Relaxed structures from a DFT study of these cases:
- bis(ethylcyclopentadienyl)ruthenium adsorbed on a full inhibitor layer of acetic acid (bound by AcOH → C2H3O2* + ½ H2; 6.8 per nm²) on bare Co(0001)
- the reaction Ru(EtCp)2 → C14H17Ru* + H* (by C-H scission; Ru(EtCp)2 = bis(ethylcyclopentadienyl)ruthenium) at a full inhibitor layer of acetic acid (bound by AcOH → C2H3O2* + ½ H2; 6.8 per nm²) on bare Co(0001)
- the reaction Ru(EtCp)2 → Ru(EtCp)* + EtCp* (Ru(EtCp)2 = bis(ethylcyclopentadienyl)ruthenium) at a full inhibitor layer of acetic acid (bound by AcOH → C2H3O2* + ½ H2; 6.8 per nm²) on bare Co(0001)
- the reaction [C2H3O2]* + Ru(EtCp)2 → EtCp* + [C2H3O2]Ru(EtCp)* (Ru(EtCp)2 = bis(ethylcyclopentadienyl)ruthenium) at a full inhibitor layer of acetic acid (bound by AcOH → C2H3O2* + ½ H2; 6.8 per nm²) on bare Co(0001)
- bis(ethylcyclopentadienyl)ruthenium adsorbed on a full inhibitor layer of acetic acid (bound by AcOH → C2H3O2* + ½ H2; 6.8 per nm²), less one molecule per cell, on bare Co(0001)
- the reaction Ru(EtCp)2 → C14H17Ru* + H* (by C-H scission; Ru(EtCp)2 = bis(ethylcyclopentadienyl)ruthenium) at a full inhibitor layer of acetic acid (bound by AcOH → C2H3O2* + ½ H2; 6.8 per nm²), less one molecule per cell, on bare Co(0001)
- the reaction Ru(EtCp)2 → Ru(EtCp)* + EtCp* (Ru(EtCp)2 = bis(ethylcyclopentadienyl)ruthenium) at a full inhibitor layer of acetic acid (bound by AcOH → C2H3O2* + ½ H2; 6.8 per nm²), less one molecule per cell, on bare Co(0001)

They can include metastable forms and reference structures, such as a clean host or a free molecule. Learned potentials proposed many of the starting structures, and made any amorphous part.

A slab (C32Co112H45O18Ru, net moment 202.8 μB), relaxed in r2SCAN+rVV10 with the first 56 atoms held:
208
Lattice="13.0347 0 0 -6.5174 11.2884 0 0 0 30" pbc="T T F"
Co 3.724 0.537 6
Co 10.242 0.537 6
Co -0.466 1.344 6
Co 6.052 1.344 6
Co 1.862 2.15 6
Co 8.38 2.15 6
Co 4.19 2.957 6
Co 10.707 2.957 6
Co 0 3.763 6
Co 6.517 3.763 6
Co 2.328 4.569 6
Co 8.845 4.569 6
Co -1.862 5.375 6
Co 4.655 5.375 6
Co 0.465 6.182 6
Co 6.983 6.182 6
Co -3.724 6.988 6
Co 2.793 6.988 6
Co -1.397 7.794 6
Co 5.121 7.794 6
Co 0.931 8.601 6
Co 7.448 8.601 6
Co -3.259 9.407 6
Co 3.259 9.407 6
Co -0.931 10.213 6
Co 5.586 10.213 6
Co -5.121 11.02 6
Co 1.397 11.02 6
Co 5.121 0.269 8.001
Co 11.638 0.269 8.001
Co 0.931 1.075 8.001
Co 7.448 1.075 8.001
Co 3.259 1.881 8.001
Co 9.776 1.881 8.001
Co -0.931 2.688 8.001
Co 5.586 2.688 8.001
Co 1.397 3.494 8.001
Co 7.914 3.494 8.001
Co 3.724 4.3 8.001
Co 10.242 4.3 8.001
Co -0.465 5.107 8.001
Co 6.052 5.107 8.001
Co 1.862 5.913 8.001
Co 8.38 5.913 8.001
Co -2.328 6.719 8.001
Co 4.19 6.719 8.001
Co 0 7.526 8.001
Co 6.517 7.526 8.001
Co -4.19 8.332 8.001
Co 2.328 8.332 8.001
Co -1.862 9.138 8.001
Co 4.655 9.138 8.001
Co 0.466 9.945 8.001
Co 6.983 9.945 8.001
Co -3.724 10.751 8.001
Co 2.793 10.751 8.001
Co 10.257 0.543 10.016
Co -0.462 1.36 10.01
Co 1.901 2.182 10.031
Co -3.711 6.991 10.028
Co 2.801 7.004 10.049
Co -1.385 7.823 10.042
Co 0.936 8.615 10.049
Co 7.453 8.607 10.032
Co 3.272 9.404 10.048
Co -5.103 11.004 10.05
Co 3.73 0.562 10.099
Co 6.037 1.358 10.07
Co 8.374 2.182 10.068
Co 4.213 2.979 10.095
Co 10.718 2.969 10.051
Co 0.004 3.765 10.058
Co 6.53 3.774 10.113
Co 2.371 4.609 10.081
Co 8.861 4.578 10.098
Co -1.84 5.361 10.054
Co 4.686 5.377 10.092
Co 0.494 6.179 10.099
Co 7.005 6.171 10.084
Co 5.132 7.81 10.051
Co -3.231 9.435 10.059
Co -0.925 10.227 10.099
Co 5.592 10.192 10.078
Co 1.384 11.021 10.054
Co 11.688 0.268 11.934
Co 0.955 1.12 11.856
Co 9.811 1.847 11.945
Co 1.434 3.564 11.943
Co -2.298 6.684 11.907
Co -4.211 8.346 11.912
Co 2.824 10.775 11.916
Co 5.126 0.249 12.033
Co 7.495 1.073 11.964
Co -0.927 2.63 11.988
Co 10.284 4.275 12.026
Co 8.439 5.963 12.028
Co 4.188 6.748 11.963
Co -0.062 7.513 11.986
Co 6.5 7.534 11.96
Co 2.293 8.338 12.012
Co 4.611 9.147 12.034
Co -3.74 10.767 12.04
Co 3.209 1.9 12.063
Co 5.628 2.644 12.063
Co 7.953 3.533 12.083
Co 3.772 4.291 12.067
Co -0.4 5.13 12.074
Co 6.065 5.15 12.075
Co 1.934 5.967 12.115
Co -1.927 9.14 12.057
Co 0.463 9.955 12.06
Co 6.982 10.012 12.061
H 0.813 8.549 12.932
O 8.765 0.731 13.524
O 7.495 8.273 13.646
O 0.596 4.308 13.675
O -1.163 6.765 13.67
O 6.143 11.033 13.687
C 2.83 7.149 13.759
H 2.745 8.263 13.842
O 5.226 0.233 13.993
O 2.714 1.782 13.992
O 5.8 2.385 14.019
O -0.666 2.503 14.019
O 8.228 3.464 14.04
O 3.867 4.343 14.037
O 10.311 4.274 14.005
O 8.502 6.328 14.047
H 3.905 7.002 13.993
O -4.025 10.841 14.015
O 5.885 5.308 14.051
O -2.051 8.771 14.07
O 4.754 9.344 14.097
C 0.038 3.429 14.448
C 7.934 7.356 14.447
O 1.138 10.318 14.435
C -1.687 7.648 14.458
C 5.539 10.227 14.491
C 1.979 11.205 14.524
C 2.562 0.67 14.583
C 5.618 1.273 14.582
C 9.278 3.864 14.603
C 4.895 4.77 14.627
H 0.959 6.662 14.77
C 2.03 6.628 14.979
H 2.286 5.583 15.14
H 10.072 0.897 15.591
C 9.289 0.162 15.769
C 0.338 3.589 15.897
H -2.627 6.424 15.874
C -1.876 7.217 15.877
C 7.732 7.592 15.908
C 5.855 10.408 15.939
H 1.411 3.425 16.02
C 2.432 0.722 16.083
C 5.914 1.161 16.057
C 9.287 3.858 16.11
C 4.938 4.622 16.122
H 6.672 7.775 16.09
H 6.918 10.212 16.067
H 3.186 10.504 16.109
H 12.195 0.159 16.217
H 0.14 4.619 16.197
C 2.304 7.455 16.21
H -4.752 8.488 16.201
H 6.201 0.137 16.288
H 1.379 0.831 16.343
H 6.704 1.863 16.325
H 5.138 3.573 16.335
H -0.953 6.786 16.267
H 2.957 1.591 16.476
H -0.23 2.889 16.507
H 8.996 2.875 16.479
H 10.266 4.126 16.504
H 8.535 4.568 16.459
H 8.071 6.741 16.492
H -2.202 8.047 16.5
H -3.703 11.094 16.531
H 8.622 0.516 16.556
H 5.028 1.408 16.64
H 3.98 4.888 16.572
H 5.739 5.221 16.555
H 4.486 7.149 16.596
H 0.344 8.462 16.575
H 5.268 9.741 16.562
C 3.564 7.637 16.869
C 1.37 8.314 16.872
C 3.406 8.598 17.918
C 2.037 9.012 17.924
H 1.509 4.038 18.098
H -0.966 5.232 18.081
Ru 2.16 6.905 18.369
H 4.177 8.94 18.593
H 1.593 9.738 18.589
C 1.671 4.819 18.822
H -1.111 7.685 18.77
H -2.613 6.782 19.036
C -0.816 5.572 19.11
H 3.876 4.696 19.202
C -1.569 6.876 19.341
C 2.924 5.157 19.418
C 0.654 5.662 19.38
H -1.244 4.788 19.749
C 1.297 6.521 20.329
C 2.692 6.211 20.353
H -1.556 7.159 20.395
H 0.814 7.283 20.92
H 3.439 6.697 20.962

A slab (C18Co112H27O18, net moment 202.5 μB), relaxed in r2SCAN+rVV10 with the first 56 atoms held:
175
Lattice="13.0347 0 0 -6.5174 11.2884 0 0 0 25" pbc="T T F"
Co 3.724 0.537 6
Co 10.242 0.537 6
Co -0.466 1.344 6
Co 6.052 1.344 6
Co 1.862 2.15 6
Co 8.38 2.15 6
Co 4.19 2.957 6
Co 10.707 2.957 6
Co 0 3.763 6
Co 6.517 3.763 6
Co 2.328 4.569 6
Co 8.845 4.569 6
Co -1.862 5.375 6
Co 4.655 5.375 6
Co 0.465 6.182 6
Co 6.983 6.182 6
Co -3.724 6.988 6
Co 2.793 6.988 6
Co -1.397 7.794 6
Co 5.121 7.794 6
Co 0.931 8.601 6
Co 7.448 8.601 6
Co -3.259 9.407 6
Co 3.259 9.407 6
Co -0.931 10.213 6
Co 5.586 10.213 6
Co -5.121 11.02 6
Co 1.397 11.02 6
Co 5.121 0.269 8.001
Co 11.638 0.269 8.001
Co 0.931 1.075 8.001
Co 7.448 1.075 8.001
Co 3.259 1.881 8.001
Co 9.776 1.881 8.001
Co -0.931 2.688 8.001
Co 5.586 2.688 8.001
Co 1.397 3.494 8.001
Co 7.914 3.494 8.001
Co 3.724 4.3 8.001
Co 10.242 4.3 8.001
Co -0.465 5.107 8.001
Co 6.052 5.107 8.001
Co 1.862 5.913 8.001
Co 8.38 5.913 8.001
Co -2.328 6.719 8.001
Co 4.19 6.719 8.001
Co 0 7.526 8.001
Co 6.517 7.526 8.001
Co -4.19 8.332 8.001
Co 2.328 8.332 8.001
Co -1.862 9.138 8.001
Co 4.655 9.138 8.001
Co 0.466 9.945 8.001
Co 6.983 9.945 8.001
Co -3.724 10.751 8.001
Co 2.793 10.751 8.001
Co 10.246 0.527 10.047
Co -0.471 1.352 10.023
Co 1.895 2.167 10.034
Co 8.379 2.182 10.038
Co 10.734 2.977 10.048
Co 2.36 4.571 10.04
Co -3.705 6.99 10.037
Co 2.805 7.005 10.003
Co 5.14 7.818 10.029
Co 0.927 8.621 10.039
Co 7.458 8.621 10.042
Co -3.228 9.441 10.047
Co 3.736 0.559 10.115
Co 6.04 1.361 10.072
Co 4.211 2.968 10.089
Co 0.002 3.761 10.075
Co 6.538 3.773 10.097
Co 8.859 4.576 10.117
Co -1.852 5.367 10.067
Co 4.692 5.358 10.058
Co 0.466 6.186 10.058
Co 7.014 6.175 10.078
Co -1.384 7.832 10.065
Co 3.284 9.433 10.072
Co -0.92 10.241 10.091
Co 5.604 10.197 10.117
Co -5.106 10.999 10.07
Co 1.411 11.016 10.068
Co 0.942 1.113 11.867
Co 7.46 1.081 11.908
Co 9.792 1.877 11.895
Co 1.906 5.957 11.908
Co 4.199 6.747 11.886
Co 2.308 8.326 11.921
Co -4.188 8.357 11.902
Co 11.648 0.265 11.982
Co -0.93 2.616 12.027
Co 5.593 2.717 12.045
Co 1.421 3.548 11.966
Co 10.291 4.287 12.042
Co 3.729 4.353 12.029
Co 6.074 5.159 12.047
Co 8.451 5.957 12.046
Co -2.277 6.697 11.951
Co -0.011 7.5 11.996
Co 6.524 7.531 11.953
Co -1.912 9.17 12.034
Co 0.494 9.895 12.029
Co 5.179 0.28 12.074
Co 3.213 1.923 12.065
Co 7.958 3.482 12.095
Co -0.393 5.111 12.063
Co 4.604 9.085 12.054
Co 6.97 10.02 12.147
Co -3.724 10.792 12.051
Co 2.788 10.793 12.067
O 7.553 8.304 13.596
O 0.612 4.36 13.705
O -1.052 6.904 13.696
O 6 10.903 13.786
O 5.496 0.41 14.038
O 2.781 1.834 14.017
O 5.617 2.642 14.002
O 8.288 3.292 14.038
O 10.295 4.281 14.02
O 3.678 4.739 13.973
O 5.774 5.537 13.979
O -2.006 8.894 14.036
O 0.871 9.465 13.959
O -3.988 10.896 14.012
O -0.618 2.532 14.052
O 8.491 6.343 14.085
O 4.687 9.124 14.091
O 2.506 10.989 14.06
C 7.993 7.42 14.441
C 0.042 3.494 14.479
C -1.517 7.836 14.465
C 5.312 10.107 14.532
C 2.573 0.724 14.591
C 5.617 1.537 14.599
C 9.312 3.76 14.611
C 4.701 5.191 14.555
C 1.686 10.193 14.597
C 0.232 3.725 15.943
C -1.455 7.559 15.934
C 7.871 7.787 15.883
C 4.631 5.403 16.042
H -4.709 8.769 16.03
C 5.291 10.44 15.991
H 11.435 0.173 16.098
C 2.315 0.756 16.073
C 5.83 1.561 16.088
C 9.356 3.65 16.11
H -2.007 6.638 16.135
H 6.809 7.867 16.127
C 1.68 10.06 16.094
H 1.244 0.909 16.222
H 1.303 3.75 16.153
H -0.175 4.708 16.187
H 4.369 6.451 16.221
H -0.414 7.391 16.214
H 6.908 1.615 16.264
H 9.495 2.599 16.377
H 2.162 9.114 16.354
H 6.31 10.419 16.382
H 2.845 1.586 16.538
H 5.377 2.452 16.521
H -0.261 2.956 16.532
H 8.403 3.978 16.527
H 10.177 4.233 16.522
H 3.863 4.773 16.485
H 5.603 5.21 16.493
H 8.341 7.04 16.517
H -1.871 8.386 16.504
H 4.662 9.747 16.545
H 0.652 10.022 16.454
H -3.915 11.1 16.532
H 5.44 0.659 16.555
H 2.223 10.876 16.565

A slab (C32Co112H45O18Ru, net moment 202.6 μB), relaxed in r2SCAN+rVV10 with the first 56 atoms held:
208
Lattice="13.0347 0 0 -6.5174 11.2884 0 0 0 30" pbc="T T F"
Co 3.724 0.537 6
Co 10.242 0.537 6
Co -0.466 1.344 6
Co 6.052 1.344 6
Co 1.862 2.15 6
Co 8.38 2.15 6
Co 4.19 2.957 6
Co 10.707 2.957 6
Co 0 3.763 6
Co 6.517 3.763 6
Co 2.328 4.569 6
Co 8.845 4.569 6
Co -1.862 5.375 6
Co 4.655 5.375 6
Co 0.465 6.182 6
Co 6.983 6.182 6
Co -3.724 6.988 6
Co 2.793 6.988 6
Co -1.397 7.794 6
Co 5.121 7.794 6
Co 0.931 8.601 6
Co 7.448 8.601 6
Co -3.259 9.407 6
Co 3.259 9.407 6
Co -0.931 10.213 6
Co 5.586 10.213 6
Co -5.121 11.02 6
Co 1.397 11.02 6
Co 5.121 0.269 8.001
Co 11.638 0.269 8.001
Co 0.931 1.075 8.001
Co 7.448 1.075 8.001
Co 3.259 1.881 8.001
Co 9.776 1.881 8.001
Co -0.931 2.688 8.001
Co 5.586 2.688 8.001
Co 1.397 3.494 8.001
Co 7.914 3.494 8.001
Co 3.724 4.3 8.001
Co 10.242 4.3 8.001
Co -0.465 5.107 8.001
Co 6.052 5.107 8.001
Co 1.862 5.913 8.001
Co 8.38 5.913 8.001
Co -2.328 6.719 8.001
Co 4.19 6.719 8.001
Co 0 7.526 8.001
Co 6.517 7.526 8.001
Co -4.19 8.332 8.001
Co 2.328 8.332 8.001
Co -1.862 9.138 8.001
Co 4.655 9.138 8.001
Co 0.466 9.945 8.001
Co 6.983 9.945 8.001
Co -3.724 10.751 8.001
Co 2.793 10.751 8.001
Co -0.42 1.349 10.047
Co 0.011 3.763 10.002
Co 2.351 4.57 10.034
Co -1.856 5.382 10.036
Co 0.478 6.195 10.038
Co 7.008 6.186 10.033
Co 2.809 7.002 10.04
Co -1.377 7.811 10.048
Co 5.117 7.812 10.047
Co 1.406 11.026 10.048
Co 10.239 0.549 10.055
Co 3.731 0.551 10.099
Co 6.044 1.372 10.076
Co 1.894 2.137 10.079
Co 8.393 2.151 10.057
Co 4.202 2.963 10.093
Co 10.702 2.962 10.082
Co 6.531 3.773 10.053
Co 8.862 4.589 10.065
Co 4.652 5.371 10.075
Co -3.718 7.007 10.097
Co 0.939 8.601 10.069
Co 7.481 8.635 10.073
Co -3.252 9.413 10.082
Co 3.274 9.423 10.071
Co -0.919 10.227 10.066
Co 5.61 10.211 10.07
Co -5.105 11.023 10.109
Co 11.612 0.303 11.926
Co -0.935 2.681 11.95
Co 1.39 3.501 11.922
Co -0.417 5.059 11.918
Co 1.875 5.915 11.932
Co 6.528 7.55 11.883
Co 5.189 0.247 12.048
Co 7.421 1.033 11.956
Co 5.619 2.777 12.025
Co 7.946 3.504 11.97
Co 10.303 4.353 12.005
Co 6.057 5.161 11.96
Co 8.368 5.906 12.037
Co -2.314 6.686 11.983
Co 4.201 6.745 12.011
Co 0.046 7.439 12.041
Co 2.338 8.322 12.006
Co -1.845 9.184 11.995
Co 4.652 9.152 12.033
Co 0.536 9.907 11.982
Co 2.805 10.785 12.001
Co 0.954 1.107 12.057
Co 3.292 1.885 12.081
Co 9.755 1.941 12.122
Co 3.654 4.306 12.05
Co -4.199 8.319 12.07
Co 6.962 9.964 12.086
Co -3.682 10.746 12.05
O -1.401 7.839 13.404
O 11.499 1.512 13.619
O 5.239 6.111 13.676
O 6.319 0.554 13.776
O 8.74 2.709 13.812
O 1.328 9.061 13.771
O 5.902 2.732 14.024
O 10.395 4.197 13.99
O 3.727 4.518 14.047
O 8.189 5.939 14.031
O -4.165 8.064 14.032
O 4.703 8.967 14.014
O -3.531 10.815 14.009
O 2.663 10.837 14.028
O 0.626 1.306 14.083
O 3.336 1.731 14.051
O 6.748 9.866 14.06
C 4.656 5.239 14.441
C -0.554 1.375 14.457
C 6.201 1.624 14.495
C 9.517 3.476 14.501
C 2.029 9.873 14.495
C 3.13 0.626 14.614
C 8.525 7.005 14.622
C 5.744 9.354 14.618
C -1.442 7.703 14.748
H -0.835 9.738 15.029
H -0.073 4.748 15.212
O -1.489 6.616 15.266
H -2.52 9.371 15.331
C -1.502 9.001 15.477
H 6.284 5.002 15.728
C 5.204 5.117 15.824
C 12.107 1.339 15.9
C 0.72 4.801 15.944
H 11.136 0.857 16.012
C 6.474 1.448 15.955
C 9.336 3.495 15.984
C 2.069 9.586 15.963
C 3.039 0.596 16.117
H 7.512 1.13 16.063
H 1.467 2.708 16.066
C 8.561 7.007 16.127
H 2.564 8.622 16.099
C 5.787 9.161 16.112
H 8.362 3.937 16.203
H -0.995 2.37 16.262
H 4.76 4.265 16.328
H 5.82 8.09 16.32
H 1.996 0.412 16.383
H 5.845 0.651 16.353
H 9.336 2.48 16.38
C 1.517 3.723 16.421
H 10.124 4.089 16.443
H 5.001 6.029 16.388
H -3.542 6.527 16.43
H 1.059 9.494 16.362
H -0.167 0.831 16.489
H 3.36 1.542 16.547
H 6.307 2.371 16.505
H 7.728 6.442 16.54
H 0.716 6.965 16.482
H -4.481 8.027 16.505
H -1.297 8.846 16.536
H 6.668 9.634 16.539
H 2.616 10.362 16.495
H -2.893 11.061 16.524
C 1.143 5.984 16.618
H 4.881 9.556 16.572
C 2.424 4.235 17.395
C 2.204 5.649 17.519
H 3.658 7.188 17.724
H 3.151 3.66 17.949
Ru 0.408 4.577 18.114
H 11.106 2.782 18.258
H -2.378 5.451 18.323
C 2.971 6.618 18.366
C -1.369 3.51 18.826
H 2.275 7.354 18.78
C -1.617 4.916 18.87
H 0.18 1.216 19.107
H 4.543 5.305 19.083
C 3.771 5.964 19.485
C -0.26 3.212 19.681
C -0.671 5.497 19.768
C 0.282 1.854 19.99
H -0.598 6.544 20.021
H 3.12 5.364 20.122
H 4.266 6.714 20.103
H 1.353 1.933 20.194
C 0.159 4.448 20.27
H 11.542 1.087 20.98
H 0.965 4.56 20.982
C -0.427 1.208 21.182
H -0.008 0.225 21.406
H -0.329 1.83 22.073
